Relaxed structures: R-3m Sb(0001) on P-3m1 MgI2(0001)

7 cells of Sb(0001) on 7 of MgI2(0001), with [5-1-40] along [5-4-10]; the film is strained by −4.0% and −4.0% in the plane and +5.6% along its normal. The learned potential PET-MAD placed the film on the substrate, for up to three pairs of terminations. DFT then relaxed up to 6 Å on each side of the interface, with the rest of the substrate held and the rest of the film rigid, and the same atoms of each slab alone.

The interface (I42Mg21Sb56), relaxed in r2SCAN+rVV10:
119
Lattice="-2.0777 10.7959 0 -8.3107 -7.1972 0 0 0 48" pbc="T T F"
I -8.313 -2.403 6.827
I -4.158 -2.403 6.827
I -6.236 1.196 6.827
I -2.08 1.196 6.827
I -8.313 4.794 6.827
I -4.158 4.794 6.827
I -2.081 8.393 6.827
Mg -6.238 -3.604 8.48
Mg -8.316 -0.006 8.48
Mg -4.16 -0.006 8.48
Mg -0.005 -0.006 8.48
Mg -6.238 3.593 8.48
Mg -2.083 3.593 8.48
Mg -4.16 7.192 8.48
I -8.316 -4.802 10.141
I -6.238 -1.204 10.141
I -2.083 -1.204 10.141
I -8.316 2.395 10.141
I -4.16 2.395 10.141
I -6.238 5.993 10.141
I -2.083 5.993 10.141
I -8.311 -2.399 13.661
I -4.155 -2.399 13.661
I -6.233 1.2 13.661
I -2.078 1.199 13.661
I -8.311 4.798 13.661
I -4.155 4.798 13.661
I -2.078 8.397 13.661
Mg -6.233 -3.599 15.327
Mg -8.311 0 15.327
Mg -4.155 0 15.327
Mg 0 0 15.327
Mg -6.233 3.599 15.327
Mg -2.078 3.599 15.327
Mg -4.155 7.197 15.327
I -8.311 -4.798 16.992
I -6.233 -1.199 16.992
I -2.078 -1.2 16.992
I -8.311 2.399 16.992
I -4.155 2.399 16.992
I -6.233 5.998 16.992
I -2.078 5.998 16.992
I -8.306 -2.403 20.479
I -4.16 -2.382 20.478
I -6.225 1.202 20.48
I -2.081 1.209 20.48
I -8.308 4.806 20.486
I -4.167 4.795 20.469
I -2.068 8.407 20.463
Mg -8.302 0.001 22.131
Mg -10.375 3.606 22.139
Mg -2.084 3.589 22.14
Mg -4.159 7.21 22.111
Mg -6.24 -3.588 22.156
Mg -4.157 0.011 22.158
Mg -6.23 3.606 22.151
I -8.316 -4.8 23.827
I -6.23 -1.199 23.826
I -2.05 -1.181 23.788
I -8.295 2.384 23.807
I -4.17 2.411 23.83
I -6.238 6.029 23.801
I -2.093 5.992 23.758
Sb -6.784 -3.38 27.538
Sb -2.947 -1.866 27.588
Sb -6.196 0.742 27.555
Sb -2.332 2.26 27.556
Sb -9.479 3.298 27.562
Sb -5.573 4.819 27.572
Sb -1.735 6.4 27.615
Sb -5.323 -1.494 29.141
Sb -1.453 0.038 29.15
Sb -0.836 4.141 29.141
Sb -7.969 5.189 29.119
Sb -8.553 1.098 29.162
Sb -4.695 2.6 29.153
Sb -4.121 6.717 29.179
Sb -8.243 -5.269 31.596
Sb -4.387 -3.724 31.597
Sb -7.653 -1.154 31.598
Sb -3.792 0.386 31.6
Sb -7.055 2.961 31.599
Sb -3.197 4.5 31.599
Sb -2.605 8.613 31.598
Sb -6.756 -3.375 33.178
Sb -2.898 -1.832 33.178
Sb -6.163 0.738 33.178
Sb -2.304 2.28 33.178
Sb -9.428 3.309 33.178
Sb -5.569 4.851 33.178
Sb -1.71 6.393 33.178
Sb -5.272 -1.49 35.567
Sb -1.414 0.053 35.567
Sb -8.537 1.081 35.567
Sb -4.679 2.623 35.567
Sb -0.82 4.165 35.567
Sb -7.944 5.193 35.567
Sb -4.085 6.736 35.567
Sb -8.241 -5.257 37.149
Sb -4.383 -3.714 37.149
Sb -7.647 -1.144 37.149
Sb -3.789 0.398 37.149
Sb -7.054 2.969 37.149
Sb -3.195 4.511 37.149
Sb -2.602 8.624 37.149
Sb -6.756 -3.375 39.609
Sb -2.898 -1.833 39.609
Sb -6.163 0.738 39.609
Sb -2.304 2.28 39.609
Sb -9.428 3.308 39.609
Sb -5.569 4.851 39.609
Sb -1.711 6.393 39.609
Sb -5.272 -1.49 41.197
Sb -1.414 0.052 41.197
Sb -8.537 1.08 41.197
Sb -4.679 2.623 41.197
Sb -0.82 4.165 41.197
Sb -7.944 5.193 41.197
Sb -4.085 6.735 41.197

The strained slab of R-3m Sb(0001) alone (Sb56), relaxed in r2SCAN+rVV10:
56
Lattice="-2.0777 10.7959 0 -8.3107 -7.1972 0 0 0 26.88" pbc="T T F"
Sb -6.778 -3.385 6.614
Sb -2.919 -1.843 6.614
Sb -6.185 0.727 6.614
Sb -2.325 2.27 6.613
Sb -9.448 3.298 6.614
Sb -5.59 4.841 6.614
Sb -1.732 6.381 6.613
Sb -5.293 -1.5 8.203
Sb -1.434 0.043 8.203
Sb -8.559 1.07 8.203
Sb -4.699 2.613 8.203
Sb -0.84 4.155 8.203
Sb -7.964 5.184 8.203
Sb -4.105 6.726 8.203
Sb -8.26 -5.269 10.667
Sb -4.401 -3.727 10.667
Sb -7.666 -1.157 10.667
Sb -3.808 0.386 10.666
Sb -7.073 2.956 10.667
Sb -3.213 4.499 10.667
Sb -2.62 8.611 10.667
Sb -6.777 -3.385 12.248
Sb -2.918 -1.843 12.248
Sb -6.183 0.728 12.248
Sb -2.325 2.27 12.248
Sb -9.448 3.298 12.248
Sb -5.59 4.84 12.248
Sb -1.731 6.382 12.248
Sb -5.293 -1.5 14.637
Sb -1.434 0.042 14.637
Sb -8.558 1.07 14.637
Sb -4.699 2.612 14.637
Sb -0.841 4.155 14.637
Sb -7.964 5.183 14.637
Sb -4.106 6.725 14.637
Sb -8.262 -5.267 16.219
Sb -4.403 -3.725 16.219
Sb -7.668 -1.155 16.219
Sb -3.809 0.388 16.219
Sb -7.074 2.958 16.219
Sb -3.216 4.5 16.219
Sb -2.622 8.613 16.219
Sb -6.777 -3.385 18.679
Sb -2.919 -1.843 18.679
Sb -6.184 0.727 18.679
Sb -2.325 2.27 18.679
Sb -9.448 3.298 18.679
Sb -5.59 4.84 18.679
Sb -1.731 6.382 18.679
Sb -5.293 -1.501 20.267
Sb -1.435 0.042 20.267
Sb -8.558 1.07 20.267
Sb -4.699 2.612 20.267
Sb -0.841 4.154 20.267
Sb -7.964 5.183 20.267
Sb -4.106 6.725 20.267
